Relaxed structures: ZrSnSe4

In ZrSnSe4, every Zr atom was replaced by Ti, Mo or Hf. Each began in the structure of ZrSnSe4, and the atoms and the lattice relaxed within its symmetry.

ZrSnSe4 (Imm2), relaxed in rev-vdW-DF2 (VASP):
{"group": "Imm2", "cell": {"a": 3.798, "b": 5.603, "c": 14.755}, "sites": [["Se", "2b", 0, 0.5, 0.0529], ["Se", "2b", 0, 0.5, 0.6308], ["Se", "4d", 0, 0.2844, 0.3875], ["Sn", "2a", 0, 0, 0.6868], ["Zr", "2a", 0, 0, 0.9986]]}

TiSnSe4 (Imm2), relaxed in rev-vdW-DF2 (VASP):
{"group": "Imm2", "cell": {"a": 3.637, "b": 5.508, "c": 14.742}, "sites": [["Se", "2b", 0, 0.5, 0.0513], ["Se", "2b", 0, 0.5, 0.6231], ["Se", "4d", 0, 0.2827, 0.3925], ["Sn", "2a", 0, 0, 0.6884], ["Ti", "2a", 0, 0, 0.9963]]}

MoSnSe4 (Imm2), spin-polarized, unstable to distortion according to a learned potential, relaxed in rev-vdW-DF2 (VASP):
{"group": "Imm2", "cell": {"a": 3.622, "b": 5.34, "c": 14.841}, "sites": [["Mo", "2a", 0, 0, 0.9911], ["Se", "2b", 0, 0.5, 0.0569], ["Se", "2b", 0, 0.5, 0.6167], ["Se", "4d", 0, 0.2614, 0.3911], ["Sn", "2a", 0, 0, 0.6973]]}

HfSnSe4 (Imm2), relaxed in r2SCAN+rVV10 (VASP):
{"group": "Imm2", "cell": {"a": 3.769, "b": 5.588, "c": 14.931}, "sites": [["Hf", "2a", 0, 0, 0.9993], ["Se", "2b", 0, 0.5, 0.0535], ["Se", "2b", 0, 0.5, 0.6277], ["Se", "4d", 0, 0.2882, 0.3902], ["Sn", "2a", 0, 0, 0.6833]]}

HfSnSe4 (Imm2), relaxed in rev-vdW-DF2 (VASP):
{"group": "Imm2", "cell": {"a": 3.771, "b": 5.568, "c": 14.73}, "sites": [["Hf", "2a", 0, 0, 0.9978], ["Se", "2b", 0, 0.5, 0.0531], ["Se", "2b", 0, 0.5, 0.6288], ["Se", "4d", 0, 0.2809, 0.3883], ["Sn", "2a", 0, 0, 0.688]]}

MoSnSe4 (Imm2), held on the lattice of ZrSnSe4, spin-polarized, relaxed in r2SCAN+rVV10 (VASP):
{"group": "Imm2", "cell": {"a": 3.805, "b": 5.617, "c": 14.915}, "sites": [["Mo", "2a", 0, 0, 0.9976], ["Se", "2b", 0, 0.5, 0.0511], ["Se", "2b", 0, 0.5, 0.6191], ["Se", "4d", 0, 0.2906, 0.3974], ["Sn", "2a", 0, 0, 0.6815]]}

MoSnSe4 (Imm2), held on the lattice of ZrSnSe4, spin-polarized, relaxed in rev-vdW-DF2 (VASP):
{"group": "Imm2", "cell": {"a": 3.797, "b": 5.603, "c": 14.755}, "sites": [["Mo", "2a", 0, 0, 0.9932], ["Se", "2b", 0, 0.5, 0.0535], ["Se", "2b", 0, 0.5, 0.6167], ["Se", "4d", 0, 0.2755, 0.3959], ["Sn", "2a", 0, 0, 0.689]]}
